Relaxed structures: P6/mmm LaGa2(10-12) on C2/m CuAl(001)

2 cells of LaGa2(10-12) on 3 of CuAl(001), with [10-1-1] along [1-30]; the film is strained by +0.2% and −2.1% in the plane and +0.9% along its normal. The learned potential PET-MAD placed the film on the substrate, for up to three pairs of terminations. DFT then relaxed up to 6 Å on each side of the interface, with the rest of the substrate held and the rest of the film rigid, and the same atoms of each slab alone.

The interface (45 Al, 45 Cu, 28 Ga and 14 La atoms), relaxed in r2SCAN+rVV10:
132
Lattice="6.0933 5.966 0 -6.0933 5.966 0 0 0 43.2" pbc="T T F"
Cu -0.007 0.29 7.292
Cu -2.038 6.256 7.292
Cu 2.024 6.256 7.292
Al -4.069 7.652 7.286
Al -0.007 7.652 7.286
Al 4.055 7.652 7.286
Al -4.068 4.882 7.432
Al -0.006 4.882 7.432
Al 4.056 4.882 7.432
Cu -0.005 2.494 8.437
Cu -2.036 8.46 8.437
Cu 2.026 8.46 8.437
Cu -2.036 4.038 8.483
Cu 2.026 4.038 8.483
Cu -0.005 10.004 8.483
Al 0 0.186 9.779
Al -2.031 6.152 9.779
Al 2.031 6.152 9.779
Al -2.032 2.207 10.024
Al 2.03 2.207 10.024
Al -0.001 8.173 10.024
Al -4.066 4.18 10.27
Al -0.004 4.18 10.27
Al 4.058 4.18 10.27
Cu -0.001 1.933 11.518
Cu -4.064 6.29 11.485
Cu -0.002 6.29 11.485
Cu 4.061 6.29 11.485
Cu -2.033 7.899 11.518
Cu 2.03 7.899 11.518
Al -2.031 2.684 12.825
Al 2.031 2.684 12.825
Cu -4.062 4.128 12.8
Cu 0 4.128 12.8
Cu 4.062 4.128 12.8
Al -2.031 5.571 12.774
Al 2.031 5.571 12.774
Al 0 8.65 12.825
Al 0 11.537 12.774
Cu 0 1.987 14.145
Cu -4.062 6.315 14.077
Cu 0 6.315 14.077
Cu 4.062 6.315 14.077
Cu -2.031 7.953 14.145
Cu 2.031 7.953 14.145
Al -4.062 4.069 15.389
Al 0 4.069 15.389
Al 4.062 4.069 15.389
Al 0 0.113 15.604
Al -2.031 6.079 15.604
Al 2.031 6.079 15.604
Al -2.031 2.123 15.82
Al 2.031 2.123 15.82
Al 0 8.088 15.82
Cu -2.031 4.204 17.064
Cu 2.031 4.204 17.064
Cu -4.062 5.842 17.131
Cu 0 5.842 17.131
Cu 4.062 5.842 17.131
Cu 0 10.17 17.064
Al 0.002 0.614 18.439
Cu -2.029 2.067 18.419
Cu 2.033 2.077 18.415
Al 0.016 3.531 18.424
Al -2.027 6.584 18.449
Al 2.023 6.571 18.438
Cu -0.004 8.031 18.409
Al -2.037 9.501 18.448
Al 2.027 9.485 18.395
Cu -2.017 4.242 19.654
Cu -4.059 5.888 19.734
Cu 4.049 5.906 19.738
Cu -0.007 10.225 19.69
Cu 2.032 4.251 19.789
Cu 0.001 5.864 19.755
Al 1.751 2.008 21.013
Al -0.07 7.98 20.978
Al 4.045 7.959 21.114
Al -4.001 3.983 21.198
Al -0.063 0.099 21.43
Al -0.014 4.069 21.383
Al 4.038 4.263 21.435
Al -2.014 5.955 21.427
Al 1.938 6.075 21.507
Cu -2.361 8.092 22.303
Cu 0.053 9.876 22.488
Cu 1.981 8.131 22.747
Cu -0.028 2.097 22.803
Cu -2.016 3.845 22.763
Cu 2.043 3.805 22.804
La -4.078 5.623 23.947
Ga 1.518 5.71 24.278
La -0.728 7.905 24.311
Ga -1.409 2.582 24.752
Ga -0.945 4.973 25.011
Ga 2.301 8.003 25.194
La 4.54 5.608 25.355
La 1.518 2.867 25.797
Ga 0.792 9.499 26.533
Ga -2.32 6.483 26.551
Ga -4.617 5.791 27.096
Ga -1.538 8.785 27.131
La -2.291 3.515 27.707
La 0.751 6.471 27.707
Ga -0.029 1.264 28.314
Ga 3.048 4.27 28.334
Ga 0.79 3.485 28.964
Ga 3.829 6.48 28.956
La -2.99 7.185 29.665
La 0.056 10.168 29.665
Ga -0.694 4.93 30.308
Ga 2.353 7.913 30.308
Ga -2.956 4.175 30.951
Ga 0.09 7.158 30.951
La -0.633 1.896 31.53
La 2.414 4.879 31.53
Ga -4.488 5.69 32.206
Ga -1.442 8.673 32.206
Ga -3.621 7.837 33.097
Ga -0.574 10.82 33.097
La -1.372 5.611 33.372
La 1.675 8.594 33.372
Ga 0.801 3.475 33.974
Ga 3.848 6.458 33.974
Ga -1.502 2.751 34.605
Ga 1.545 5.734 34.605
La -5.316 6.535 35.432
La -2.27 9.518 35.432
Ga -3.143 4.354 35.614
Ga -0.097 7.337 35.614
Ga -2.439 6.669 36.161
Ga 0.608 9.652 36.161

The strained slab of P6/mmm LaGa2(10-12) alone (28 Ga and 14 La atoms), relaxed in r2SCAN+rVV10:
42
Lattice="6.0933 5.966 0 -6.0933 5.966 0 0 0 25.6" pbc="T T F"
La -3.844 5.105 6.718
La -0.798 8.087 6.718
Ga -1.449 2.725 7.298
Ga 1.597 5.71 7.298
Ga -0.837 5.126 7.539
Ga 2.21 8.11 7.535
La 1.443 2.868 8.413
La 4.488 5.85 8.415
Ga -2.321 6.567 9.015
Ga 0.727 9.55 9.014
Ga -4.617 5.843 9.66
Ga -1.571 8.828 9.655
La -2.328 3.596 10.358
La 0.718 6.579 10.357
Ga -0.041 1.339 10.922
Ga 3.006 4.322 10.921
Ga 0.756 3.558 11.575
Ga 3.802 6.541 11.574
La -3.022 7.257 12.266
La 0.025 10.24 12.266
Ga -0.725 5.002 12.908
Ga 2.322 7.984 12.908
Ga -2.987 4.247 13.551
Ga 0.059 7.23 13.551
La -0.664 1.968 14.13
La 2.382 4.951 14.13
Ga -4.52 5.762 14.807
Ga -1.473 8.745 14.807
Ga -3.652 7.908 15.698
Ga -0.605 10.892 15.698
La -1.403 5.683 15.972
La 1.644 8.666 15.972
Ga 0.77 3.547 16.574
Ga 3.817 6.53 16.574
Ga -1.533 2.823 17.206
Ga 1.513 5.806 17.206
La -5.347 6.607 18.033
La -2.301 9.59 18.033
Ga -3.175 4.426 18.215
Ga -0.128 7.409 18.215
Ga -2.47 6.741 18.762
Ga 0.577 9.724 18.762

The interface (45 Al, 45 Cu, 28 Ga and 14 La atoms), relaxed in r2SCAN+rVV10:
132
Lattice="6.0933 5.966 0 -6.0933 5.966 0 0 0 43.2" pbc="T T F"
Cu -0.007 0.29 7.406
Cu -2.038 6.256 7.406
Cu 2.024 6.256 7.406
Al -4.069 7.652 7.4
Al -0.007 7.652 7.4
Al 4.055 7.652 7.4
Al -4.068 4.882 7.545
Al -0.006 4.882 7.545
Al 4.056 4.882 7.545
Cu -0.005 2.494 8.551
Cu -2.036 4.038 8.597
Cu 2.026 4.038 8.597
Cu -2.036 8.46 8.551
Cu 2.026 8.46 8.551
Cu -0.005 10.004 8.597
Al 0 0.186 9.893
Al -2.031 6.152 9.893
Al 2.031 6.152 9.893
Al -2.032 2.207 10.138
Al 2.03 2.207 10.138
Al -0.001 8.173 10.138
Al -4.066 4.18 10.383
Al -0.004 4.18 10.383
Al 4.058 4.18 10.383
Cu -0.001 1.933 11.632
Cu -4.064 6.29 11.599
Cu -0.002 6.29 11.599
Cu 4.061 6.29 11.599
Cu -2.033 7.899 11.632
Cu 2.03 7.899 11.632
Al -2.031 2.684 12.939
Al 2.031 2.684 12.939
Cu -4.062 4.128 12.913
Cu 0 4.128 12.913
Cu 4.062 4.128 12.913
Al -2.031 5.571 12.888
Al 2.031 5.571 12.888
Al 0 8.65 12.939
Al 0 11.537 12.888
Cu -4.062 6.315 14.191
Cu 0 6.315 14.191
Cu 4.062 6.315 14.191
Cu 0 1.987 14.259
Cu -2.031 7.953 14.259
Cu 2.031 7.953 14.259
Al -4.062 4.069 15.503
Al 0 4.069 15.503
Al 4.062 4.069 15.503
Al 0 0.113 15.718
Al -2.031 6.079 15.718
Al 2.031 6.079 15.718
Al -2.031 2.123 15.934
Al 2.031 2.123 15.934
Al 0 8.088 15.934
Cu -2.031 4.204 17.178
Cu 2.031 4.204 17.178
Cu -4.062 5.842 17.245
Cu 0 5.842 17.245
Cu 4.062 5.842 17.245
Cu 0 10.17 17.178
Al 0.005 0.621 18.543
Cu -2.024 2.058 18.484
Cu 2.042 2.073 18.539
Al -0.002 3.531 18.543
Al 2.035 6.573 18.534
Al -2.029 9.482 18.53
Al 2.035 9.49 18.479
Al -2.034 6.571 18.571
Cu -0.005 8.03 18.571
Cu -2.036 4.249 19.849
Cu 2.046 4.2 19.848
Cu 4.056 5.827 19.82
Cu -0.005 5.868 19.844
Cu -0.002 10.223 19.815
Cu -4.049 5.942 19.902
Al 4.097 7.867 21.039
Al -0.061 7.93 21.224
Al -3.994 8.008 21.308
Al 1.98 9.887 21.251
Al 0.082 4.06 21.442
Al 0.087 0.105 21.527
Al 1.984 6.055 21.477
Al 4.077 4.157 21.557
Al -2.098 6.045 21.715
Cu -2.028 3.736 22.468
Cu -0.066 2.147 22.92
Cu 1.942 8.056 22.893
Cu -1.875 8.159 22.927
Cu 0.082 9.794 22.856
Cu 2.036 3.851 22.974
Ga -3.803 4.647 23.804
Ga 3.008 5.916 23.855
Ga 5.92 5.913 24.183
Ga -2.257 2.524 24.523
La -0.495 5.102 24.668
Ga -1.501 9.801 24.927
La -3.843 7.616 25.018
Ga 1.769 7.243 25.657
Ga 2.478 4.78 26.163
Ga -0.599 7.899 26.253
La 1.655 10.106 26.733
La 4.746 6.945 26.858
Ga 0.906 3.368 27.416
Ga -2.082 6.346 27.438
Ga -1.344 4.098 27.994
Ga -4.336 7.138 28.146
La 0.998 6.368 28.655
La -2.076 9.362 28.669
Ga 3.289 8.64 29.357
Ga 0.243 11.623 29.357
Ga 4.073 6.412 30
Ga 1.027 9.395 30
La 0.277 2.701 30.642
La -2.769 5.684 30.642
Ga 2.563 4.93 31.258
Ga -0.484 7.913 31.258
Ga 0.33 5.714 31.967
Ga -2.717 8.697 31.967
La 2.603 7.952 32.449
La -0.444 10.935 32.449
Ga -1.208 4.228 33.197
Ga -4.254 7.21 33.197
Ga -0.457 1.97 33.856
Ga -3.504 4.953 33.856
La 1.861 4.217 34.433
La -1.185 7.2 34.433
Ga 4.119 6.46 35.274
Ga 1.072 9.444 35.274
Ga 1.681 7.04 35.478
Ga -1.366 10.023 35.478
La -2.041 3.431 36.061
La -5.088 6.414 36.061

The strained slab of P6/mmm LaGa2(10-12) alone (28 Ga and 14 La atoms), relaxed in r2SCAN+rVV10:
42
Lattice="6.0933 5.966 0 -6.0933 5.966 0 0 0 25.6" pbc="T T F"
Ga -0.336 2.042 6.635
Ga -3.382 5.025 6.635
Ga -2.688 2.705 7.22
Ga -5.735 5.688 7.22
La -0.5 4.898 7.469
La -3.547 7.881 7.469
Ga 1.78 7.087 8.277
Ga -1.267 10.069 8.277
Ga 2.531 4.846 8.954
Ga -0.516 7.829 8.954
La 4.744 7.011 9.535
La 1.698 9.994 9.535
Ga 0.933 3.292 9.99
Ga -2.114 6.275 9.99
Ga -1.256 4.119 10.827
Ga -4.303 7.102 10.827
La 0.977 6.306 11.375
La -2.069 9.289 11.375
Ga 3.303 8.594 12.056
Ga 0.257 11.576 12.056
Ga 4.088 6.365 12.699
Ga 1.041 9.348 12.699
La 0.292 2.654 13.341
La -2.755 5.637 13.341
Ga 2.577 4.884 13.957
Ga -0.47 7.867 13.957
Ga 0.344 5.668 14.666
Ga -2.702 8.651 14.666
La 2.617 7.905 15.148
La -0.43 10.888 15.148
Ga -1.193 4.181 15.896
Ga -4.24 7.164 15.896
Ga -0.443 1.923 16.555
Ga -3.49 4.907 16.555
La 1.876 4.171 17.132
La -1.171 7.154 17.132
Ga 4.133 6.414 17.973
Ga 1.086 9.397 17.973
Ga 1.695 6.994 18.177
Ga -1.351 9.977 18.177
La -2.027 3.385 18.76
La -5.074 6.368 18.76

The interface (45 Al, 45 Cu, 28 Ga and 14 La atoms), relaxed in r2SCAN+rVV10:
132
Lattice="6.0933 5.966 0 -6.0933 5.966 0 0 0 43.2" pbc="T T F"
Al -0.003 0.045 7.276
Al -2.037 2.29 7.285
Al 2.025 2.29 7.285
Al -2.034 6.011 7.276
Al 2.028 6.011 7.276
Al -0.006 8.256 7.285
Al -4.069 4.137 7.64
Al -0.007 4.137 7.64
Al 4.056 4.137 7.64
Cu -4.064 6.32 8.84
Cu -0.002 6.32 8.84
Cu 4.061 6.32 8.84
Cu -0.003 1.963 8.877
Cu -2.034 7.929 8.877
Cu 2.028 7.929 8.877
Al -2.033 2.708 10.186
Al 2.029 2.708 10.186
Cu -4.066 4.15 10.217
Cu -0.004 4.15 10.217
Cu 4.058 4.15 10.217
Al -2.033 5.584 10.151
Al 2.029 5.584 10.151
Al -0.002 8.674 10.186
Al -0.002 11.55 10.151
Cu -0.002 1.979 11.5
Cu -4.064 6.332 11.476
Cu -0.002 6.332 11.476
Cu 4.06 6.332 11.476
Cu -2.033 7.945 11.5
Cu 2.029 7.945 11.5
Al -4.062 4.069 12.747
Al 0 4.069 12.747
Al 4.062 4.069 12.747
Al 0 0.113 12.963
Al -2.031 6.079 12.963
Al 2.031 6.079 12.963
Al -2.031 2.123 13.178
Al 2.031 2.123 13.178
Al 0 8.088 13.178
Cu -2.031 4.204 14.422
Cu 2.031 4.204 14.422
Cu 0 10.17 14.422
Cu -4.062 5.842 14.49
Cu 0 5.842 14.49
Cu 4.062 5.842 14.49
Al 0 3.508 15.742
Al -2.031 9.474 15.742
Al 2.031 9.474 15.742
Al 0 0.62 15.793
Cu -2.031 2.064 15.768
Cu 2.031 2.064 15.768
Al -2.031 6.586 15.793
Al 2.031 6.586 15.793
Cu 0 8.03 15.768
Cu -2.031 4.252 17.046
Cu 2.031 4.252 17.046
Cu 0 10.218 17.046
Cu -4.062 5.889 17.113
Cu 0 5.889 17.113
Cu 4.062 5.889 17.113
Al -2.038 2.017 18.357
Al -0.028 7.939 18.352
Al -4.037 7.975 18.41
Al -4.021 4.005 18.54
Al 0.017 4.032 18.625
Al 4.002 4.019 18.627
Al 0.006 0.107 18.773
Al 2.022 5.998 18.813
Al -2.037 6.018 18.889
Cu -0.003 9.829 19.852
Cu 1.961 8.085 19.968
Cu 0.072 2.139 20.103
Cu -1.983 3.802 20.116
Cu 2.014 3.752 20.207
Cu -1.995 8.108 20.185
Al 4.059 7.449 21.201
Al -4.053 4.487 21.267
Cu 2.048 5.946 21.4
Cu -0.024 11.884 21.397
Al 4 4.51 21.547
Al -0.008 4.429 21.625
Cu -2.074 5.905 21.59
Al -0.021 7.164 21.558
Al -4.027 7.396 21.648
Cu -0.095 9.43 22.159
Cu 1.992 8.202 22.46
Cu -0.021 2.06 22.697
Cu -2.08 3.64 22.778
Cu 2.044 3.838 22.855
Cu -2.006 8.223 22.863
La 3.81 6.704 24.125
La 1.05 10.45 24.257
Ga 0.213 3.701 24.484
Ga -2.787 6.651 24.481
Ga 0.854 1.408 25.139
Ga -2.065 4.306 25.208
La 0.188 6.693 25.368
La 3.238 3.536 25.796
Ga 2.531 8.77 26.516
Ga 5.543 5.82 26.602
Ga 0.24 9.507 27.137
Ga 3.254 6.56 27.221
La -0.518 2.853 27.72
La -3.569 5.869 27.697
Ga -1.286 8.068 28.334
Ga 1.731 5.103 28.385
Ga 2.541 2.874 28.983
Ga -0.521 5.844 28.961
La 4.858 5.137 29.687
La 1.811 8.12 29.687
Ga 1.061 1.427 30.33
Ga -1.986 4.41 30.33
Ga -1.201 2.181 30.973
Ga -4.248 5.164 30.973
La 1.122 4.46 31.552
La -1.925 7.443 31.552
Ga 3.36 6.632 32.228
Ga 0.313 9.615 32.228
Ga 4.227 4.486 33.119
Ga 1.181 7.469 33.119
La 0.383 0.746 33.394
La -2.663 3.728 33.394
Ga 2.556 2.881 33.996
Ga -0.49 5.864 33.996
Ga 0.253 3.605 34.627
Ga -2.794 6.588 34.627
La 2.532 5.787 35.454
La -0.515 8.77 35.454
Ga -1.389 2.002 35.636
Ga -4.435 4.986 35.636
Ga 5.41 5.653 36.183
Ga 2.363 8.636 36.183
